Relaxed point defects in Ga2S3 (Cc)

Each is one defect in a periodic cell, named by the atoms that it adds and removes. Nearby atoms may have rearranged, and its site needn't be the most stable one. Unless it was free, the lattice is the bulk crystal's, which may come from another functional.

One S vacancy (Ga20S29, charge -1, atomic moments summing to 0.7 μB), relaxed in r2SCAN:
49
Lattice="-7.5933 0 -6.0702 5.6282 -9.6907 0.0181 -9.2914 -3.2302 6.0158" pbc="T T T"
Ga -7.634 -3.883 -3.086
Ga -2.039 -7.519 -2.966
Ga -3.791 -3.707 -3.013
Ga -3.479 -9.894 -2.9
S -5.764 -9.111 -2.361
S 1.77 -9.123 -2.378
S -3.853 -5.911 -2.358
S -9.457 -2.672 -2.424
S -0.173 -5.976 -2.322
S -7.607 -5.938 -2.29
S -5.771 -2.684 -2.342
S -1.997 -2.661 -2.255
Ga -11.32 -12.45 -0.096
Ga -5.672 -9.233 -0.075
Ga -9.48 -9.094 -0.091
Ga 1.862 -9.062 -0.052
Ga -15.084 -5.805 -0.069
Ga -3.83 -5.798 -0.086
Ga -9.437 -2.598 -0.145
Ga -11.264 -6.025 -0.039
Ga 0.014 -6.022 -0.038
Ga -5.633 -2.776 -0.026
S -11.322 -10.266 0.626
S -3.791 -10.196 0.616
S -0.067 -10.227 0.624
S -5.704 -7.001 0.641
S -11.323 -3.777 0.596
S -7.606 -10.237 0.683
S 3.659 -10.226 0.712
S -13.241 -6.998 0.668
S -9.474 -7.041 0.739
S -1.982 -6.991 0.683
S -7.605 -3.775 0.667
S -0.064 -3.792 0.652
S 1.783 -7.028 0.8
S -15.175 -3.767 0.775
S -3.86 -3.782 0.804
Ga -5.636 -7.092 2.948
Ga -11.282 -3.859 2.913
Ga 0.022 -10.289 2.954
Ga -7.486 -10.097 3.01
Ga -1.831 -6.92 3.01
Ga -7.462 -3.652 2.981
S -1.906 -9.151 3.646
S -3.809 -12.347 3.654
S -7.504 -5.884 3.674
S -3.794 -5.906 3.709
S -5.646 -9.136 3.766
S -5.68 -2.64 3.788

One interstitial S atom (Ga20S31, charge -3, atomic moments summing to 0.7 μB), loosely relaxed in r2SCAN:
51
Lattice="-7.5933 0 -6.0702 5.6282 -9.6907 0.0181 -9.2914 -3.2302 6.0158" pbc="T T T"
Ga -3.458 -3.841 -3.207
Ga -7.63 -3.728 -3.211
S -7.389 -5.945 -3.129
Ga -3.85 -10.147 -2.994
Ga -1.972 -7.168 -3.027
Ga -9.442 -6.943 -2.763
S 1.752 -9.069 -2.427
S -5.738 -2.784 -2.426
S -9.544 -2.731 -2.359
S -5.818 -9.171 -2.302
S -3.858 -5.983 -2.342
S -2.03 -9.237 -2.192
S -0.176 -6.112 -2.008
S -2.6 -2.338 -1.752
S -8.903 -6.433 -0.522
Ga -15.17 -5.826 -0.155
Ga -5.58 -2.796 -0.16
Ga 1.848 -9.14 -0.121
Ga -5.723 -9.275 0.04
Ga -3.751 -5.888 -0.049
Ga -9.476 -2.627 -0.04
Ga -11.32 -12.504 0.067
Ga -9.568 -8.695 0.07
Ga -11.109 -6.089 0.075
Ga 0.031 -6.091 0.501
S -0.195 -3.692 0.539
S -0.028 -10.278 0.594
S 2.043 -7.103 0.637
S -13.366 -6.964 0.553
S -5.696 -7.022 0.597
S -11.403 -10.366 0.719
S -15.097 -3.796 0.692
S -11.327 -3.828 0.697
S -7.576 -3.677 0.7
S -3.898 -10.275 0.787
S -7.71 -10.097 0.769
S -2.045 -7.113 0.796
S -2.008 -0.677 0.763
S -3.953 -3.889 0.872
S -10.589 -7.339 1.921
Ga -0.087 -10.31 2.939
Ga -5.68 -7.032 2.914
Ga -11.31 -3.863 2.991
Ga -7.482 -3.637 3.027
Ga -7.52 -10.046 3.077
S -1.936 -9.242 3.632
S -7.614 -5.882 3.569
S -3.902 -5.895 3.732
S -3.837 -12.382 3.775
S -5.671 -9.061 3.764
S -5.659 -2.661 3.78
